Relaxed crystal structures

ScAlO (P4/nmm), relaxed in PBE:
{"group": "P4/nmm", "origin": 2, "cell": {"a": 3.759, "c": 7.072}, "sites": [["Sc", "2c", 0.25, 0.25, 0.1314], ["Al", "2b", 0.75, 0.25, 0.5], ["O", "2a", 0.75, 0.25, 0]]}

YScAl2O6 (Pmc21), relaxed in PBE:
{"group": "Pmc2_1", "cell": {"a": 7.385, "b": 5.084, "c": 5.334}, "sites": [["Y", "2a", 0, 0.7322, 0.058], ["Sc", "2b", 0.5, 0.7671, 0.9298], ["Al", "4c", 0.2576, 0.2541, 0.9981], ["O", "2a", 0, 0.8409, 0.4735], ["O", "2b", 0.5, 0.6303, 0.5422], ["O", "4c", 0.204, 0.4474, 0.2979], ["O", "4c", 0.3133, 0.0529, 0.6943]]}
